Relaxed point defects in MoWS2Se2 (Pmma)

Each is one defect in a periodic cell, named by the atoms that it adds and removes. Nearby atoms may have rearranged, and its site needn't be the most stable one. Unless it was free, the lattice is the bulk crystal's, which may come from another functional.

One interstitial Mo atom (Mo13S24Se24W12, charge +3, atomic moments summing to 2.8 μB), relaxed in r2SCAN+rVV10:
73
Lattice="0 0 11.2026 0 -9.7036 5.6013 12.8437 0 0" pbc="T T T"
W 9.635 -1.66 0.992
S 8.08 -3.255 1.899
S 11.17 -3.273 1.9
S 8.08 -0.038 1.9
S 11.154 -0.001 1.924
Mo 9.628 -3.252 3.745
S 1.672 -3.239 3.7
S 4.762 -3.22 3.703
S 4.762 -0.002 3.703
Mo 9.618 -6.484 3.762
Mo 9.598 -0.031 3.769
W 3.223 -4.844 4.6
W 3.208 -1.626 4.611
Se 7.929 -8.106 4.708
Se 11.296 -8.105 4.707
Se 7.944 -4.86 4.717
Se 11.31 -4.863 4.7
Se 7.932 -1.647 4.713
Se 11.3 -1.64 4.718
Se 1.587 -8.071 6.425
Se 4.914 -8.072 6.471
Se 1.541 -4.835 6.485
Se 4.909 -4.828 6.49
Se 1.531 -1.612 6.503
Se 4.897 -1.615 6.485
W 9.596 -8.108 6.588
W 9.632 -4.85 6.591
W 9.619 -1.631 6.603
Mo 3.245 -9.701 7.433
Mo 3.243 -6.444 7.435
S 8.079 -6.473 7.5
S 11.145 -6.503 7.523
S 8.079 -3.255 7.5
Mo 3.214 -3.223 7.458
S 11.169 -3.237 7.503
S 8.061 -0.027 7.524
S 11.156 -0.023 7.527
Mo -0.001 -8.097 8.402
S 1.698 -9.674 9.282
S 1.686 -6.473 9.278
S 4.762 -6.438 9.303
Mo 9.626 -3.257 9.347
S 1.672 -3.203 9.303
S 4.761 -3.221 9.304
Mo 9.596 -6.478 9.37
Mo 9.62 -0.024 9.363
W 3.246 -8.069 10.216
W 3.207 -4.816 10.211
W 3.224 -1.596 10.201
Se 7.927 -8.106 10.334
Se 7.929 -4.861 10.315
Se 11.297 -4.867 10.32
Se 7.945 -1.646 10.32
Se 11.309 -1.645 10.302
Se 11.255 -8.104 10.379
Se 1.545 -8.073 12.097
Se 4.913 -8.073 12.097
Se 1.533 -4.831 12.103
Se 4.897 -4.829 12.085
Se 1.544 -1.609 12.085
Se 4.912 -1.613 12.091
W 9.618 -4.879 12.204
W 9.597 -8.109 12.252
Mo 3.223 -9.695 13.042
Mo 3.222 -6.451 13.043
S 8.061 -6.484 13.125
S 11.155 -6.487 13.128
Mo 3.216 -3.218 13.059
S 1.687 -9.692 14.879
S 4.78 -9.695 14.882
S 1.685 -6.452 14.878
S 4.78 -6.448 14.882
W 3.245 -8.07 15.754

One interstitial Mo atom (Mo13S24Se24W12, charge +1, atomic moments summing to 0.9 μB), loosely relaxed in r2SCAN+rVV10:
73
Lattice="0 0 11.2026 0 -9.7036 5.6013 12.8437 0 0" pbc="T T T"
W 9.625 -1.649 0.999
Mo 3.294 -0.003 1.834
S 8.078 -3.257 1.899
S 11.166 -3.262 1.9
S 8.036 -0.045 1.89
Mo 9.621 -3.252 3.747
S 1.673 -3.228 3.701
S 4.763 -3.219 3.699
S 4.801 -0.01 3.711
Mo 9.614 -6.491 3.754
Mo 9.535 -0.045 3.771
W 3.227 -4.837 4.607
W 3.216 -1.616 4.601
Se 11.285 -8.106 4.729
Se 7.944 -4.867 4.712
Se 11.304 -4.868 4.708
Se 7.904 -1.674 4.725
Se 11.287 -1.619 4.701
Se 1.631 -8.06 6.474
Se 4.953 -8.071 6.464
Se 1.553 -4.853 6.501
Se 4.934 -4.8 6.478
Se 1.538 -1.607 6.494
Se 4.896 -1.607 6.49
W 9.537 -8.107 6.57
W 9.625 -4.861 6.599
W 9.612 -1.638 6.596
Mo 3.303 -6.43 7.435
S 11.106 -9.655 7.55
S 8.04 -6.464 7.493
S 11.111 -6.548 7.531
S 8.078 -3.257 7.504
Mo 3.22 -3.222 7.457
S 11.167 -3.246 7.5
S 8.061 -0.034 7.517
S 11.151 -0.019 7.513
Mo 12.841 -8.128 8.396
S 1.732 -9.628 9.271
S 1.732 -6.52 9.258
S 4.806 -6.43 9.312
Mo 9.623 -3.259 9.348
S 1.677 -3.213 9.304
S 4.765 -3.219 9.304
Mo 9.55 -6.471 9.368
Mo 9.615 -0.021 9.357
W 3.304 -8.069 10.234
W 3.218 -4.828 10.205
W 3.229 -1.598 10.208
Se 7.887 -8.102 10.34
Se 11.211 -8.115 10.33
Se 11.289 -4.89 10.305
Se 7.912 -4.844 10.323
Se 7.945 -1.645 10.315
Se 11.303 -1.639 10.312
Se 1.557 -8.071 12.076
Se 4.937 -8.071 12.134
Se 1.539 -4.835 12.093
Se 4.898 -4.829 12.091
Se 1.554 -1.583 12.101
Se 4.932 -1.63 12.084
W 9.588 -8.107 12.237
W 9.615 -4.877 12.199
Mo 3.227 -6.453 13.049
Mo 3.227 -9.687 13.05
S 8.061 -6.478 13.117
S 11.153 -6.494 13.115
Mo 3.22 -3.214 13.057
S 1.688 -9.687 14.892
S 4.782 -9.701 14.889
S 1.691 -6.458 14.892
S 4.78 -6.441 14.889
W 3.254 -8.075 15.769
Se 7.904 -8.107 15.873

Se in place of one Mo atom (Mo11S24Se25W12, charge -2), loosely relaxed in r2SCAN+rVV10:
72
Lattice="0 0 11.2026 0 -9.7036 5.6013 12.8437 0 0" pbc="T T T"
Se 3.213 -0.083 1.292
S 8.09 -0.008 1.819
S 11.178 -0.007 1.821
Mo 9.632 -3.24 3.669
Mo 9.633 -0.005 3.667
S 1.667 -6.436 3.768
S 4.763 -6.436 3.77
S 1.688 -3.203 3.773
S 4.743 -3.203 3.775
Se 7.948 -4.859 4.629
Se 11.318 -4.856 4.627
Se 7.945 -1.619 4.626
Se 11.321 -1.619 4.624
W 3.214 -8.024 4.656
W 3.215 -4.826 4.683
W 3.214 -1.606 4.722
W 9.634 -8.094 6.516
Se 1.493 -7.959 6.547
Se 4.935 -7.959 6.546
W 9.635 -4.861 6.515
Se 1.506 -4.811 6.549
W 9.634 -1.624 6.512
Se 4.922 -4.81 6.552
Se 1.525 -1.601 6.589
Se 4.903 -1.6 6.588
S 8.092 -6.477 7.422
S 11.179 -6.477 7.421
S 8.093 -3.242 7.419
S 11.176 -3.24 7.419
S 8.091 -0.006 7.418
S 11.176 -0.007 7.418
Mo 3.213 -6.358 7.532
Mo 3.214 -3.223 7.517
Mo 9.637 -6.476 9.268
S 1.668 -3.263 9.348
S 4.76 -3.262 9.348
Mo 9.634 -3.24 9.268
Mo 9.634 -0.006 9.264
S 1.68 -6.483 9.386
S 4.747 -6.484 9.386
S 1.669 -9.697 9.451
S 4.76 -9.695 9.451
Se 7.945 -8.093 10.226
Se 11.324 -8.094 10.227
Se 7.949 -4.857 10.229
Se 11.321 -4.855 10.232
Se 7.952 -1.622 10.227
Se 11.318 -1.621 10.227
W 3.215 -8.079 10.324
W 3.214 -4.87 10.276
W 3.214 -1.681 10.26
W 9.634 -8.094 12.112
W 9.633 -4.858 12.118
Se 1.426 -1.795 12.108
Se 5.001 -1.791 12.111
W 9.634 -1.624 12.116
Se 1.535 -8.09 12.197
Se 4.894 -8.09 12.198
Se 1.512 -4.893 12.152
Se 4.919 -4.892 12.151
S 8.093 -6.477 13.022
S 11.175 -6.477 13.021
S 8.092 -3.241 13.023
S 11.176 -3.24 13.025
Mo 3.216 -6.463 13.134
Mo 3.216 -3.335 13.122
Mo 3.214 -9.699 13.156
Mo 9.635 -6.475 14.87
S 1.674 -9.702 15.01
S 4.754 -9.701 15.009
Se 7.95 -8.093 15.829
Se 11.318 -8.094 15.83

Se in place of one Mo atom (Mo11S24Se25W12, charge -1, atomic moments summing to 0.8 μB), loosely relaxed in r2SCAN+rVV10:
72
Lattice="0 0 11.2026 0 -9.7036 5.6013 12.8437 0 0" pbc="T T T"
Se 3.214 -0.046 1.258
S 8.091 -0.007 1.818
S 11.178 -0.007 1.819
Mo 3.215 -3.328 1.924
Mo 9.633 -3.238 3.667
Mo 9.634 -0.006 3.666
S 1.666 -6.432 3.768
S 4.761 -6.432 3.769
S 1.684 -3.203 3.773
S 4.744 -3.203 3.774
Se 7.952 -4.856 4.627
Se 11.316 -4.856 4.626
Se 7.948 -1.619 4.626
Se 11.32 -1.62 4.625
W 3.213 -8.022 4.653
W 3.214 -4.822 4.681
W 3.213 -1.599 4.729
W 9.634 -8.094 6.515
Se 1.477 -7.945 6.532
Se 4.948 -7.945 6.531
W 9.635 -4.86 6.515
W 9.634 -1.624 6.512
Se 1.509 -4.806 6.551
Se 4.918 -4.805 6.552
Se 1.524 -1.607 6.601
Se 4.903 -1.606 6.6
S 8.093 -6.477 7.421
S 11.177 -6.477 7.42
S 8.093 -3.242 7.418
S 11.177 -3.24 7.418
S 8.092 -0.007 7.417
S 11.177 -0.007 7.417
Mo 3.214 -6.365 7.52
Mo 3.214 -3.223 7.534
Mo 9.636 -6.478 9.267
Mo 9.635 -3.241 9.265
Mo 9.635 -0.005 9.263
S 1.685 -6.497 9.381
S 4.743 -6.497 9.38
S 1.665 -3.267 9.356
S 4.763 -3.266 9.356
S 1.672 0.001 9.405
S 1.684 -9.699 9.459
S 4.743 -9.699 9.458
Se 7.948 -8.093 10.227
Se 11.321 -8.094 10.227
Se 7.953 -4.858 10.227
Se 11.317 -4.858 10.228
Se 7.955 -1.622 10.226
Se 11.316 -1.622 10.225
W 3.215 -8.105 10.344
W 3.214 -4.876 10.274
W 3.214 -1.681 10.256
W 9.634 -8.094 12.113
W 9.634 -4.859 12.116
Se 1.446 -1.786 12.116
Se 4.984 -1.785 12.117
W 9.635 -1.624 12.115
Se 1.528 -8.091 12.21
Se 4.9 -8.091 12.212
Se 1.519 -4.9 12.152
Se 4.911 -4.899 12.152
S 8.093 -6.477 13.02
S 11.176 -6.477 13.02
S 8.093 -3.241 13.021
S 11.176 -3.241 13.023
Mo 3.215 -6.467 13.137
Mo 3.214 -9.7 13.158
Mo 9.635 -6.474 14.867
S 4.756 -9.702 15.007
Se 7.953 -8.092 15.827
Se 11.316 -8.092 15.828

W in place of one S atom (Mo12S23Se24W13, charge +2), relaxed in r2SCAN+rVV10:
72
Lattice="0 0 11.2026 0 -9.7036 5.6013 12.8437 0 0" pbc="T T T"
Se 4.785 -1.558 1.029
Se 1.439 -1.602 1.067
S 8.104 -0.018 1.761
S 11.189 -0.019 1.77
Mo 3.159 -3.228 1.946
Mo 9.67 -3.254 3.608
Mo 9.639 -0.02 3.605
S 4.674 -6.48 3.807
S 1.603 -6.447 3.795
S 4.757 -3.279 3.751
S 1.65 -3.204 3.79
Se 7.985 -4.867 4.575
Se 11.345 -4.872 4.575
Se 7.983 -1.643 4.582
Se 11.345 -1.61 4.557
W 3.113 -8.078 4.729
W 3.162 -4.837 4.705
W 3.257 -1.635 4.71
W 9.654 -8.101 6.469
W 9.666 -4.866 6.464
W 9.673 -1.631 6.468
Se 4.788 -8.106 6.627
Se 1.469 -4.834 6.584
Se 4.838 -4.819 6.589
Se 4.867 -1.583 6.649
Se 1.402 -1.549 6.557
Se 1.434 -8.073 6.664
S 8.118 -6.478 7.373
S 11.203 -6.484 7.364
S 11.209 -3.25 7.373
S 8.126 -3.246 7.368
S 8.129 -0.017 7.37
S 11.209 -0.019 7.383
Mo 3.156 -6.445 7.548
Mo 3.142 -3.198 7.533
Mo 3.081 -9.681 7.714
Mo 9.67 -6.485 9.212
Mo 9.664 -3.25 9.217
Mo 9.661 -0.016 9.224
S 4.761 -6.386 9.349
S 4.78 -9.682 9.424
S 1.651 -6.474 9.397
S 1.601 -3.224 9.397
S 4.67 -3.185 9.4
W 1.4 -9.671 10.041
Se 7.986 -8.096 10.184
Se 11.35 -8.136 10.155
Se 7.984 -4.871 10.177
Se 11.345 -4.864 10.177
Se 7.974 -1.635 10.178
Se 11.338 -1.633 10.187
W 3.271 -8.026 10.323
W 3.165 -4.83 10.302
W 3.112 -1.589 10.328
W 9.676 -8.109 12.068
W 9.665 -4.876 12.064
W 9.653 -1.641 12.069
Se 1.401 -8.098 12.167
Se 1.476 -4.84 12.18
Se 4.843 -4.848 12.182
Se 4.88 -8.09 12.258
S 8.126 -6.495 12.968
S 11.211 -6.488 12.975
S 8.117 -3.263 12.972
S 11.203 -3.256 12.963
Mo 3.156 -6.47 13.135
Mo 3.134 -9.682 13.17
Mo 9.664 -6.489 14.818
S 1.571 -9.685 15.022
S 4.651 -9.687 15.038
Se 7.974 -8.1 15.781
Se 11.339 -8.102 15.789

W in place of one S atom (Mo12S23Se24W13, charge -2), loosely relaxed in r2SCAN+rVV10:
72
Lattice="0 0 11.2026 0 -9.7036 5.6013 12.8437 0 0" pbc="T T T"
Se 1.479 -1.638 1.031
Se 4.855 -1.615 0.988
S 8.12 -0.013 1.799
S 11.209 -0.011 1.803
Mo 3.185 -3.277 1.928
Mo 3.128 -0.02 2.021
Mo 9.67 -3.242 3.638
Mo 9.66 -0.012 3.642
S 1.648 -3.23 3.75
S 1.63 -6.469 3.78
S 4.716 -6.47 3.798
S 4.743 -3.267 3.765
Se 7.987 -4.859 4.607
Se 11.356 -4.857 4.61
W 3.176 -1.583 4.623
Se 7.985 -1.626 4.618
Se 11.387 -1.599 4.598
W 3.168 -8.082 4.707
W 3.179 -4.848 4.684
W 9.666 -8.091 6.512
W 9.674 -4.861 6.498
W 9.689 -1.62 6.498
Se 1.495 -1.524 6.526
Se 1.475 -8.09 6.645
Se 4.844 -8.082 6.605
Se 1.488 -4.824 6.566
Se 4.856 -4.819 6.572
Se 4.845 -1.584 6.59
S 8.125 -6.473 7.404
S 11.218 -6.475 7.398
S 8.133 -3.24 7.396
S 11.219 -3.246 7.402
S 8.135 -0.009 7.392
S 11.236 -0.008 7.409
Mo 3.17 -6.433 7.548
Mo 3.171 -3.207 7.532
Mo 9.677 -6.485 9.241
Mo 9.67 -3.241 9.246
Mo 9.671 -0.011 9.235
S 4.771 -9.691 9.384
S 1.657 -6.468 9.394
S 4.771 -6.406 9.356
S 1.634 -3.219 9.383
S 4.71 -3.205 9.377
W 1.427 -9.631 9.563
Se 7.986 -8.1 10.217
Se 11.39 -8.13 10.19
Se 7.992 -4.869 10.209
Se 11.355 -4.861 10.209
Se 7.985 -1.625 10.214
Se 11.351 -1.623 10.217
W 3.24 -8.05 10.297
W 3.198 -4.828 10.287
W 3.167 -1.597 10.301
W 9.69 -8.104 12.099
W 9.677 -4.87 12.1
W 9.666 -1.638 12.111
Se 1.495 -8.117 12.158
Se 4.892 -8.096 12.226
Se 1.501 -4.874 12.163
Se 4.883 -4.866 12.169
S 8.132 -6.49 12.994
S 11.226 -6.478 13.005
S 8.122 -3.259 13.002
S 11.217 -3.252 13.001
Mo 3.188 -6.473 13.141
Mo 3.165 -9.679 13.25
Mo 9.674 -6.477 14.842
S 4.735 -9.689 15.048
S 1.594 -9.689 15.053
Se 7.987 -8.096 15.811
Se 11.349 -8.093 15.82

W in place of one S atom (Mo12S23Se24W13, charge -4), relaxed in r2SCAN+rVV10:
72
Lattice="0 0 11.2026 0 -9.7036 5.6013 12.8437 0 0" pbc="T T T"
Se 1.392 -1.658 0.989
W 9.77 -1.657 0.975
Se 4.745 -1.586 1.006
S 11.5 -0.009 1.81
Mo 3.095 -3.257 1.92
S 8.313 -0.008 1.906
Mo 9.732 -3.244 3.625
W 0.311 -0.002 3.593
S 1.534 -3.266 3.738
S 1.583 -6.47 3.775
S 4.666 -6.463 3.78
S 4.595 -3.17 3.787
Se 11.387 -4.866 4.621
Se 8.025 -4.826 4.62
W 2.946 -1.569 4.647
Se 8.151 -1.552 4.586
W 3.125 -8.078 4.688
Se 8.061 -8.097 4.688
W 3.118 -4.842 4.676
Se 11.708 -1.696 4.657
W 9.717 -4.844 6.508
Se 4.726 -1.591 6.504
W 9.735 -1.56 6.531
Se 4.743 -8.106 6.615
W 9.764 -8.059 6.586
Se 1.39 -8.045 6.6
Se 1.428 -4.809 6.551
Se 4.802 -4.845 6.565
Se 1.398 -1.587 6.599
S 8.18 -6.469 7.412
S 11.299 -6.425 7.426
S 8.175 -3.205 7.398
S 11.242 -3.224 7.425
S 8.171 -0.003 7.437
S 11.306 -0.003 7.443
Mo 3.087 -6.433 7.524
Mo 3.121 -3.226 7.531
Mo 2.969 -9.701 7.563
Mo 9.726 -6.471 9.226
Mo 9.959 -9.701 9.282
S 1.534 -6.434 9.347
Mo 9.69 -3.242 9.266
Mo 9.725 -0.004 9.267
S 4.472 -9.699 9.371
S 4.596 -6.523 9.386
S 1.585 -3.226 9.382
S 4.666 -3.227 9.38
Se 8.149 -8.16 10.188
W 2.953 -8.121 10.247
Se 8.024 -4.883 10.22
Se 11.385 -4.852 10.217
Se 11.386 -1.634 10.226
Se 11.731 -8.014 10.274
W 3.125 -4.851 10.28
W 3.123 -1.607 10.287
Se 8.058 -1.608 10.286
Se 4.733 -8.105 12.103
W 9.734 -8.15 12.136
W 9.718 -4.878 12.108
Se 1.404 -8.102 12.196
Se 1.434 -4.885 12.153
Se 4.81 -4.851 12.168
S 8.169 -6.506 12.998
S 11.245 -6.489 13.028
S 11.3 -3.293 13.021
S 8.189 -3.245 13.009
Mo 3.129 -6.468 13.131
Mo 3.091 -9.696 13.16
Mo 9.689 -6.466 14.864
S 1.566 -9.694 15.019
S 4.663 -9.696 14.979
Se 11.38 -8.075 15.835

W in place of one S atom (Mo12S23Se24W13, charge +1, atomic moments summing to 0.9 μB), loosely relaxed in r2SCAN+rVV10:
72
Lattice="0 0 11.2026 0 -9.7036 5.6013 12.8437 0 0" pbc="T T T"
Se 4.808 -1.57 1.028
Se 1.457 -1.589 1.068
S 8.095 -0.017 1.76
S 11.179 -0.018 1.761
Mo 3.164 -3.225 1.949
Mo 9.665 -3.251 3.608
Mo 9.635 -0.017 3.602
S 1.613 -6.452 3.797
S 4.683 -6.471 3.808
S 4.749 -3.267 3.762
S 1.655 -3.19 3.794
Se 7.979 -4.864 4.575
Se 11.341 -4.87 4.574
Se 7.977 -1.64 4.58
Se 11.342 -1.607 4.558
W 3.132 -8.077 4.733
W 3.164 -4.835 4.705
W 3.251 -1.608 4.722
W 9.645 -8.1 6.465
W 9.661 -4.865 6.463
W 9.667 -1.629 6.466
Se 4.812 -8.097 6.625
Se 1.477 -4.834 6.587
Se 4.835 -4.822 6.592
Se 1.427 -1.533 6.558
Se 1.449 -8.087 6.663
Se 4.873 -1.59 6.651
S 8.112 -6.476 7.373
S 11.197 -6.486 7.363
S 8.12 -3.245 7.366
S 11.203 -3.249 7.373
S 8.122 -0.015 7.367
S 11.204 -0.017 7.382
Mo 3.15 -3.198 7.54
Mo 3.159 -6.454 7.551
Mo 3.117 -9.68 7.683
Mo 9.665 -6.484 9.211
Mo 9.657 -3.249 9.216
Mo 9.653 -0.015 9.221
S 4.771 -9.685 9.425
S 1.653 -6.487 9.4
S 4.751 -6.403 9.361
S 1.61 -3.222 9.402
S 4.679 -3.196 9.403
W 1.316 -9.676 9.984
Se 7.98 -8.095 10.182
Se 11.346 -8.134 10.157
Se 7.978 -4.871 10.176
Se 11.34 -4.863 10.177
Se 7.965 -1.635 10.175
Se 11.331 -1.631 10.183
W 3.259 -8.056 10.33
W 3.167 -4.835 10.304
W 3.131 -1.591 10.333
W 9.669 -8.109 12.067
W 9.659 -4.873 12.064
W 9.645 -1.638 12.065
Se 1.424 -8.125 12.164
Se 4.842 -4.85 12.186
Se 1.483 -4.843 12.185
Se 4.881 -8.087 12.255
S 8.12 -6.493 12.967
S 11.205 -6.485 12.974
S 8.111 -3.261 12.973
S 11.197 -3.251 12.962
Mo 3.161 -6.474 13.139
Mo 3.155 -9.684 13.19
Mo 9.657 -6.486 14.817
S 1.592 -9.686 15.031
S 4.677 -9.687 15.05
Se 7.965 -8.098 15.777
Se 11.332 -8.101 15.786

W in place of one S atom (Mo12S23Se24W13, charge -1, atomic moments summing to 2.6 μB), loosely relaxed in r2SCAN+rVV10:
72
Lattice="0 0 11.2026 0 -9.7036 5.6013 12.8437 0 0" pbc="T T T"
Se 4.833 -1.587 1.025
Se 1.482 -1.614 1.074
S 8.112 0 1.767
Mo 3.194 -3.254 1.953
Mo 9.669 -3.229 3.616
S 1.636 -6.475 3.802
S 4.723 -6.501 3.816
S 4.791 -3.297 3.757
S 1.671 -3.25 3.788
S 4.724 -0.002 3.838
W 1.369 -0.009 4.319
Se 7.987 -4.847 4.581
Se 11.351 -4.847 4.582
Se 7.986 -1.616 4.586
Se 11.38 -1.578 4.561
W 3.159 -8.092 4.731
W 3.2 -4.866 4.694
W 3.255 -1.701 4.731
W 9.659 -8.082 6.47
W 9.67 -4.85 6.469
Se 1.46 -1.587 6.546
W 9.687 -1.611 6.464
Se 4.833 -8.114 6.627
Se 1.515 -4.843 6.583
Se 4.869 -4.835 6.592
Se 4.893 -1.607 6.643
Se 1.476 -8.092 6.671
S 11.197 -9.702 7.371
S 8.121 -6.463 7.376
S 11.208 -6.468 7.372
S 8.134 -3.226 7.37
S 11.215 -3.236 7.377
S 8.142 0.001 7.367
S 11.228 0.001 7.378
Mo 3.188 -6.45 7.555
Mo 3.183 -3.211 7.558
Mo 3.126 -9.699 7.657
Mo 9.655 -9.701 9.217
Mo 9.668 -6.472 9.217
Mo 9.669 -3.229 9.222
Mo 9.672 0 9.222
S 1.671 -6.453 9.394
S 4.789 -6.406 9.354
S 1.633 -3.232 9.408
S 4.72 -3.199 9.408
S 4.693 0 9.43
Se 7.985 -8.084 10.188
Se 11.379 -8.12 10.16
Se 7.988 -4.852 10.182
Se 11.349 -4.851 10.182
Se 7.981 -1.614 10.181
Se 11.349 -1.615 10.189
W 3.251 -8.009 10.328
W 3.206 -4.834 10.293
W 3.157 -1.608 10.33
Se 1.463 -8.112 12.14
W 9.687 -8.092 12.064
W 9.671 -4.855 12.072
W 9.66 -1.621 12.072
Se 4.892 -8.102 12.24
Se 1.525 -4.865 12.185
Se 4.874 -4.868 12.189
S 8.134 -6.479 12.97
S 11.216 -6.467 12.978
S 8.122 -3.241 12.977
S 11.21 -3.235 12.973
Mo 3.159 -9.703 13.178
Mo 3.193 -6.49 13.162
Mo 9.669 -6.469 14.822
S 1.61 -9.702 15.033
Se 7.981 -8.086 15.78
Se 11.348 -8.083 15.79

W in place of one S atom (Mo12S23Se24W13, charge -3, atomic moments summing to 1 μB), loosely relaxed in r2SCAN+rVV10:
72
Lattice="0 0 11.2026 0 -9.7036 5.6013 12.8437 0 0" pbc="T T T"
Se 1.487 -1.623 1.047
Se 4.866 -1.633 0.986
S 8.103 0 1.804
Mo 3.18 -3.263 1.937
Mo 3.179 -0.004 1.96
Mo 9.649 -3.245 3.616
S 1.627 -6.478 3.792
S 4.713 -6.477 3.798
S 1.629 -3.225 3.774
S 4.714 -3.234 3.787
S 4.703 -0.002 3.792
Se 11.331 -4.852 4.618
Se 7.962 -4.847 4.618
Se 7.979 -1.615 4.614
Se 11.361 -1.601 4.602
W 3.172 -8.087 4.71
W 3.173 -4.854 4.694
W 3.148 -1.598 4.675
W 9.648 -8.078 6.523
W 9.65 -4.857 6.516
W 9.659 -1.609 6.52
Se 1.484 -8.097 6.646
Se 4.865 -8.072 6.591
Se 1.486 -4.84 6.575
Se 4.858 -4.836 6.577
Se 1.48 -1.591 6.557
Se 4.847 -1.608 6.584
S 11.205 -9.698 7.42
S 8.091 -6.47 7.397
S 11.208 -6.465 7.396
S 8.107 -3.229 7.4
S 11.195 -3.236 7.406
S 8.102 -0.003 7.399
Mo 3.171 -6.446 7.543
Mo 3.171 -3.23 7.549
Mo 3.161 -0.001 7.57
Mo 9.645 -9.684 9.246
Mo 9.647 -6.482 9.217
Mo 9.647 -3.223 9.244
Mo 9.651 -0.003 9.234
W 1.176 -9.697 9.347
S 1.632 -6.477 9.384
S 4.719 -6.465 9.384
S 1.627 -3.228 9.399
S 4.715 -3.223 9.392
S 1.622 0.001 9.419
Se 7.963 -8.084 10.223
Se 11.364 -8.09 10.211
Se 7.966 -4.855 10.21
Se 11.325 -4.85 10.212
Se 7.967 -1.613 10.224
Se 11.331 -1.613 10.224
W 3.157 -8.104 10.272
W 3.181 -4.844 10.294
W 3.17 -1.613 10.31
W 9.655 -8.093 12.121
W 9.648 -4.848 12.115
W 9.651 -1.626 12.124
Se 1.487 -8.116 12.153
Se 4.85 -8.101 12.185
Se 1.492 -4.871 12.174
Se 4.866 -4.871 12.179
S 11.209 -9.702 13.009
S 8.102 -6.471 13
S 11.193 -6.464 13.008
S 8.093 -3.239 12.996
S 11.206 -3.244 12.996
Mo 3.178 -6.477 13.151
Mo 9.645 -6.457 14.846
S 4.713 -9.702 15.009
Se 7.968 -8.086 15.82
Se 11.326 -8.079 15.822

W in place of one Se atom (Mo12S24Se23W13, charge +2), loosely relaxed in r2SCAN+rVV10:
72
Lattice="0 0 11.2026 0 -9.7036 5.6013 12.8437 0 0" pbc="T T T"
W 9.675 -1.606 0.933
Se 1.438 -1.524 0.928
Mo 3.119 -3.201 1.921
Mo 9.666 -3.22 3.684
S 1.617 -6.481 3.809
S 4.708 -6.42 3.776
S 1.588 -3.218 3.773
S 4.673 -3.207 3.753
Se 7.989 -4.842 4.646
Se 11.346 -4.832 4.647
Se 7.984 -1.604 4.65
Se 11.342 -1.604 4.649
W 3.205 -8.093 4.714
Se 11.366 -8.076 4.682
W 3.145 -4.829 4.666
W 3.137 -1.611 4.678
W 1.457 -8.161 6.475
W 9.651 -8.075 6.543
Se 1.434 -4.947 6.544
Se 4.816 -4.872 6.545
W 9.67 -4.845 6.536
W 9.666 -1.61 6.539
Se 4.959 -8.094 6.577
Se 1.454 -1.631 6.572
Se 4.809 -1.648 6.57
S 8.125 -9.699 7.444
S 11.216 -9.673 7.44
S 8.12 -6.453 7.445
S 11.21 -6.474 7.443
S 8.122 -3.229 7.438
S 11.208 -3.226 7.441
Mo 3.186 -9.644 7.525
Mo 3.151 -6.57 7.513
Mo 3.12 -3.28 7.522
Mo 3.146 -0.013 7.547
Mo 9.668 -9.689 9.291
Mo 9.664 -6.461 9.291
Mo 9.664 -3.228 9.285
S 1.614 -9.663 9.371
S 4.711 -9.694 9.421
S 1.602 -6.521 9.377
S 4.696 -6.493 9.406
S 1.583 -3.269 9.369
S 4.675 -3.286 9.354
S 4.708 -0.063 9.377
S 1.617 -0.009 9.414
Se 11.341 -4.842 10.25
Se 7.991 -1.604 10.25
Se 11.349 -1.619 10.244
W 3.16 -8.09 10.324
Se 7.983 -8.076 10.257
Se 11.342 -8.073 10.256
W 3.132 -4.872 10.279
Se 7.981 -4.841 10.252
W 3.152 -1.662 10.259
W 9.667 -8.077 12.146
W 9.666 -4.842 12.139
Se 4.83 -1.63 12.142
Se 1.464 -8.093 12.195
Se 4.839 -8.095 12.216
Se 1.453 -4.852 12.177
Se 4.806 -4.84 12.177
S 11.211 -9.697 13.042
S 11.21 -6.457 13.042
S 8.126 -3.219 13.038
S 11.21 -3.225 13.042
S 8.128 -9.696 13.052
Mo 3.146 -6.472 13.149
S 8.127 -6.458 13.051
Mo 9.681 -9.696 14.895
Mo 9.68 -6.457 14.894
Se 7.994 -8.075 15.845

W in place of one Se atom (Mo12S24Se23W13, charge -2), relaxed in r2SCAN+rVV10:
72
Lattice="0 0 11.2026 0 -9.7036 5.6013 12.8437 0 0" pbc="T T T"
Se 1.368 -1.566 0.926
W 9.674 -1.607 0.975
Mo 3.166 -3.18 1.901
S 8.122 -3.229 1.869
S 11.205 -3.236 1.877
S 8.111 -0.001 1.864
Mo 3.24 -0.061 2.078
S 4.857 -6.293 3.662
S 4.729 -3.192 3.734
Mo 9.66 -3.228 3.717
Mo 9.657 -0.001 3.704
S 1.637 -3.199 3.758
W 3.192 -4.815 4.612
Se 7.975 -8.091 4.685
Se 11.403 -8.095 4.729
Se 7.987 -4.859 4.679
Se 11.346 -4.852 4.676
W 3.189 -1.603 4.69
Se 7.979 -1.615 4.689
Se 11.34 -1.615 4.68
W 1.751 -8.703 6.135
Se 4.845 -8.126 6.487
Se 1.47 -4.952 6.486
Se 4.822 -4.879 6.544
W 9.661 -8.089 6.569
W 9.669 -4.858 6.571
Se 1.477 -1.613 6.551
Se 4.835 -1.624 6.586
W 9.667 -1.622 6.579
Mo 3.132 -6.547 7.433
S 11.225 -9.69 7.469
S 8.116 -6.469 7.471
S 11.211 -6.474 7.475
Mo 3.131 -3.255 7.498
S 8.122 -3.241 7.474
S 11.214 -3.238 7.472
S 1.61 -6.53 9.284
S 4.683 -6.471 9.301
Mo 9.663 -6.466 9.316
S 1.565 -3.26 9.316
S 4.661 -3.227 9.333
Mo 9.67 -3.236 9.315
S 4.718 -0.052 9.322
S 1.632 -9.696 9.422
S 4.826 -9.682 9.492
W 3.136 -4.847 10.207
W 3.092 -1.627 10.227
W 3.183 -8.087 10.272
Se 7.981 -8.085 10.283
Se 11.341 -8.086 10.28
Se 7.982 -4.846 10.28
Se 11.347 -4.849 10.284
Se 7.997 -1.605 10.279
Se 11.364 -1.606 10.29
Se 1.508 -8.035 12.148
Se 1.489 -4.816 12.121
Se 4.838 -4.781 12.082
Se 4.839 -1.612 12.092
Se 4.865 -8.068 12.153
W 9.665 -8.082 12.178
W 9.663 -4.85 12.173
Mo 3.16 -9.68 13.116
S 8.131 -9.701 13.087
S 11.209 -9.699 13.072
S 8.121 -6.469 13.079
S 11.21 -6.468 13.077
Mo 3.204 -6.394 13.073
Mo 9.687 -9.68 14.936
Mo 9.669 -6.488 14.928
S 1.656 -6.392 14.887
S 1.571 -9.651 14.976
W 3.302 -7.949 15.638
